Relaxed surfaces of CuInHfS4 (Imma)

Miller indices refer to the conventional cell with roughly a = 7.4 Å, b = 7.4 Å, c = 10.4 Å. A slab's termination, or an adsorbate's site, needn't be the most stable one. Unless it was free, the lattice is the bulk crystal's, which may come from another functional.

A (011) slab with CO added as an adsorbate (1 C, 8 Cu, 8 Hf, 8 In, 1 O and 32 S atoms), relaxed in r2SCAN+rVV10 with the first 29 atoms held:
58
Lattice="7.4104 0 0 0.232 12.6985 0 0 0 27.0975" pbc="T T F"
In 1.925 1.082 5.838
S 5.679 5.368 7.704
S 3.926 8.483 7.715
S 0.13 2.093 7.791
S 3.688 2.081 7.838
S 1.867 5.225 7.818
S 7.488 8.424 7.769
S 5.705 11.622 7.849
S 2.111 11.715 7.792
Cu 5.625 3.187 7.908
Cu 1.998 9.51 7.97
Hf 7.457 6.328 9.137
Hf 5.688 9.473 9.148
In 3.852 6.381 9.182
Hf 1.883 3.194 9.254
In 0.243 12.696 9.313
Hf 3.935 12.667 9.265
S 3.745 4.245 10.718
S 0.098 4.264 10.738
S 1.958 7.373 10.676
S 5.803 7.468 10.749
S 7.546 10.55 10.73
S 3.928 10.578 10.743
S 5.539 1.022 10.769
S 1.969 1.114 10.779
Cu 5.601 3.182 11.506
Cu 2.007 9.495 11.516
In 1.994 5.365 12.276
In 5.806 11.611 12.322
Cu 5.66 7.35 13.021
Cu 1.899 1.121 13.086
S 3.824 0.091 13.826
S 1.88 9.443 13.834
S 5.788 9.499 13.818
S 5.552 3.128 13.885
S 1.983 3.277 13.869
S 0.126 6.339 13.85
S 3.79 6.42 13.984
S 0.314 12.652 13.982
In 3.851 10.606 15.012
Hf 5.678 1.07 15.432
In 0.097 4.197 15.371
Hf 3.82 4.267 15.418
Hf 1.807 7.346 15.363
Hf 7.488 10.496 15.381
S 5.79 11.652 16.743
S 3.825 2.131 16.816
S 2.033 5.347 16.826
S 3.69 8.686 16.821
S 7.428 2.086 16.906
S 5.631 5.248 16.867
Cu 5.616 7.473 16.899
S 0.179 8.506 16.852
S 2.149 11.394 16.868
Cu 1.932 0.962 16.956
C 2.928 10.011 17.887
In 5.587 3.166 18.819
O 2.973 10.026 19.061

A (011) slab with CO added as an adsorbate (1 C, 8 Cu, 8 Hf, 8 In, 1 O and 32 S atoms), relaxed in r2SCAN+rVV10 with the first 29 atoms held:
58
Lattice="7.4104 0 0 0.232 12.6985 0 0 0 27.0975" pbc="T T F"
In 1.925 1.082 5.838
S 5.679 5.368 7.704
S 3.926 8.483 7.715
S 0.13 2.093 7.791
S 3.688 2.081 7.838
S 1.867 5.225 7.818
S 7.488 8.424 7.769
S 5.705 11.622 7.849
S 2.111 11.715 7.792
Cu 5.625 3.187 7.908
Cu 1.998 9.51 7.97
Hf 7.457 6.328 9.137
Hf 5.688 9.473 9.148
In 3.852 6.381 9.182
Hf 1.883 3.194 9.254
In 0.243 12.696 9.313
Hf 3.935 12.667 9.265
S 3.745 4.245 10.718
S 0.098 4.264 10.738
S 1.958 7.373 10.676
S 5.803 7.468 10.749
S 7.546 10.55 10.73
S 3.928 10.578 10.743
S 5.539 1.022 10.769
S 1.969 1.114 10.779
Cu 5.601 3.182 11.506
Cu 2.007 9.495 11.516
In 1.994 5.365 12.276
In 5.806 11.611 12.322
Cu 1.956 1.085 13.074
Cu 5.798 7.486 13.085
S 2.044 3.243 13.82
S 5.623 3.17 13.822
S 0.064 0.01 13.862
S 3.815 0.041 13.869
S 0.264 6.426 13.866
S 3.879 6.405 13.856
S 1.996 9.506 13.853
S 5.834 9.611 13.919
Hf 5.678 1.062 15.312
In 0.175 4.279 15.28
Hf 3.853 4.31 15.306
In 3.947 10.607 15.422
Hf 2.114 7.513 15.46
Hf 0.348 10.647 15.47
S 3.85 2.18 16.711
Cu 5.787 7.462 16.654
S 0.048 2.153 16.761
S 5.696 5.253 16.787
S 2.105 5.351 16.751
S 0.299 8.54 16.827
S 2.106 11.648 16.83
S 5.928 11.755 16.781
S 3.867 8.508 16.89
Cu 1.948 1.109 17.526
In 5.655 3.139 18.507
C 2.036 1.168 19.371
O 2.081 1.142 20.503

A (011) slab (8 Cu, 8 Hf, 8 In and 32 S atoms), relaxed in r2SCAN+rVV10 with the first 29 atoms held:
56
Lattice="7.4104 0 0 0.232 12.6985 0 0 0 27.0975" pbc="T T F"
In 1.925 1.082 5.838
S 5.679 5.368 7.704
S 3.926 8.483 7.715
S 0.13 2.093 7.791
S 3.688 2.081 7.838
S 1.867 5.225 7.818
S 7.488 8.424 7.769
S 5.705 11.622 7.849
S 2.111 11.715 7.792
Cu 5.625 3.187 7.908
Cu 1.998 9.51 7.97
Hf 7.457 6.328 9.137
Hf 5.688 9.473 9.148
In 3.852 6.381 9.182
Hf 1.883 3.194 9.254
In 0.243 12.696 9.313
Hf 3.935 12.667 9.265
S 3.745 4.245 10.718
S 0.098 4.264 10.738
S 1.958 7.373 10.676
S 5.803 7.468 10.749
S 7.546 10.55 10.73
S 3.928 10.578 10.743
S 5.539 1.022 10.769
S 1.969 1.114 10.779
Cu 5.601 3.182 11.506
Cu 2.007 9.495 11.516
In 1.994 5.365 12.276
In 5.806 11.611 12.322
Cu 1.962 1.094 13.093
Cu 5.791 7.477 13.083
S 5.599 3.16 13.819
S 2.029 3.257 13.829
S 1.994 9.506 13.849
S 0.058 0.012 13.862
S 3.821 0.033 13.881
S 0.253 6.423 13.868
S 3.875 6.395 13.856
S 5.836 9.601 13.92
Hf 5.683 1.082 15.346
In 0.149 4.277 15.287
Hf 3.869 4.307 15.334
Hf 2.111 7.501 15.449
In 3.943 10.596 15.416
Hf 0.337 10.639 15.459
Cu 5.793 7.465 16.633
Cu 1.946 1.086 16.689
S 2.097 5.352 16.749
S 3.879 2.198 16.763
S 7.44 2.179 16.807
S 5.693 5.259 16.807
S 0.307 8.545 16.827
S 5.928 11.747 16.778
S 3.867 8.494 16.887
S 2.113 11.604 16.893
In 5.648 3.194 18.762

A (011) slab (8 Cu, 8 Hf, 8 In and 32 S atoms), relaxed in HSE06+D4 with the first 29 atoms held:
56
Lattice="7.4104 0 0 0.232 12.6985 0 0 0 27.0975" pbc="T T F"
In 1.925 1.082 5.838
S 5.679 5.368 7.704
S 3.926 8.483 7.715
S 0.13 2.093 7.791
S 3.688 2.081 7.838
S 1.867 5.225 7.818
S 7.488 8.424 7.769
S 5.705 11.622 7.849
S 2.111 11.715 7.792
Cu 5.625 3.187 7.908
Cu 1.998 9.51 7.97
Hf 7.457 6.328 9.137
Hf 5.688 9.473 9.148
In 3.852 6.381 9.182
Hf 1.883 3.194 9.254
In 0.243 12.696 9.313
Hf 3.935 12.667 9.265
S 3.745 4.245 10.718
S 0.098 4.264 10.738
S 1.958 7.373 10.676
S 5.803 7.468 10.749
S 7.546 10.55 10.73
S 3.928 10.578 10.743
S 5.539 1.022 10.769
S 1.969 1.114 10.779
Cu 5.601 3.182 11.506
Cu 2.007 9.495 11.516
In 1.994 5.365 12.276
In 5.806 11.611 12.322
Cu 1.973 1.094 13.085
Cu 5.792 7.477 13.091
S 0.051 0.016 13.84
S 5.6 3.173 13.826
S 2.012 3.271 13.816
S 3.833 0.009 13.868
S 0.265 6.416 13.887
S 3.857 6.386 13.857
S 2.02 9.5 13.863
S 5.862 9.621 13.919
Hf 5.67 1.074 15.308
In 0.142 4.27 15.269
Hf 3.839 4.293 15.312
Hf 2.11 7.497 15.44
In 3.981 10.585 15.408
Hf 0.363 10.676 15.43
Cu 5.882 7.388 16.625
Cu 1.909 1.091 16.659
S 3.868 2.173 16.72
S 2.089 5.345 16.745
S 7.406 2.187 16.784
S 5.671 5.204 16.808
S 3.931 8.468 16.844
S 0.331 8.598 16.832
S 5.954 11.762 16.769
S 2.155 11.586 16.87
In 5.606 3.123 18.795

A (011) slab with CO added as an adsorbate (1 C, 8 Cu, 8 Hf, 8 In, 1 O and 32 S atoms), relaxed in HSE06+D4 with the first 29 atoms held:
58
Lattice="7.4104 0 0 0.232 12.6985 0 0 0 27.0975" pbc="T T F"
In 1.925 1.082 5.838
S 5.679 5.368 7.704
S 3.926 8.483 7.715
S 0.13 2.093 7.791
S 3.688 2.081 7.838
S 1.867 5.225 7.818
S 7.488 8.424 7.769
S 5.705 11.622 7.849
S 2.111 11.715 7.792
Cu 5.625 3.187 7.908
Cu 1.998 9.51 7.97
Hf 7.457 6.328 9.137
Hf 5.688 9.473 9.148
In 3.852 6.381 9.182
Hf 1.883 3.194 9.254
In 0.243 12.696 9.313
Hf 3.935 12.667 9.265
S 3.745 4.245 10.718
S 0.098 4.264 10.738
S 1.958 7.373 10.676
S 5.803 7.468 10.749
S 7.546 10.55 10.73
S 3.928 10.578 10.743
S 5.539 1.022 10.769
S 1.969 1.114 10.779
Cu 5.601 3.182 11.506
Cu 2.007 9.495 11.516
In 1.994 5.365 12.276
In 5.806 11.611 12.322
Cu 5.637 7.329 13.023
Cu 1.884 1.115 13.088
S 3.83 0.071 13.816
S 0.125 6.317 13.84
S 1.853 9.428 13.839
S 5.771 9.505 13.803
S 5.541 3.114 13.892
S 1.971 3.291 13.858
S 3.757 6.41 13.984
S 0.292 12.627 13.979
In 3.824 10.588 14.96
In 0.085 4.185 15.345
Hf 5.669 1.055 15.428
Hf 3.804 4.255 15.409
Hf 1.783 7.327 15.362
Hf 7.459 10.481 15.379
S 5.773 11.64 16.733
S 3.828 2.13 16.8
S 5.631 5.233 16.826
S 2.019 5.334 16.818
S 3.662 8.7 16.785
S 2.151 11.358 16.833
S 7.416 2.093 16.874
Cu 5.613 7.473 16.898
S 0.192 8.51 16.855
Cu 1.928 0.955 16.957
C 2.927 10.014 17.838
In 5.607 3.196 18.839
O 2.995 10.036 19.009
